Relaxed surfaces of CaIn2Ti2Nb (P4/mmm)

Miller indices refer to the conventional cell with roughly a = 3.4 Å, c = 10.7 Å. A slab's termination, or an adsorbate's site, needn't be the most stable one. Unless it was free, the lattice is the bulk crystal's, which may come from another functional.

A (001) slab (1 Ca, 2 In, 1 Nb and 2 Ti atoms), relaxed in PBEsol with the first 2 atoms held:
6
Lattice="3.3463 0 0 0 3.3463 0 0 0 23.7249" pbc="T T F"
Nb 1.673 1.673 10.72
Ti 0 0 12.168
In 1.673 1.673 7.574
Ti 0 0 9.254
In 1.673 1.673 13.915
Ca 0 0 16.103

A (001) slab (2 Ca, 4 In, 2 Nb and 4 Ti atoms), relaxed in PBEsol:
12
Lattice="4.7324 0 0 0 4.7324 0 0 0 26.0106" pbc="T T F"
Ca 0 0 7.633
In 2.366 0 9.777
In 0 2.366 9.777
Ti 0 0 11.539
Ti 2.366 2.366 11.583
Nb 2.366 0 13.005
Nb 0 2.366 13.005
Ti 0 0 14.428
Ti 2.366 2.366 14.471
In 2.366 0 16.234
In 0 2.366 16.234
Ca 2.366 2.366 18.377
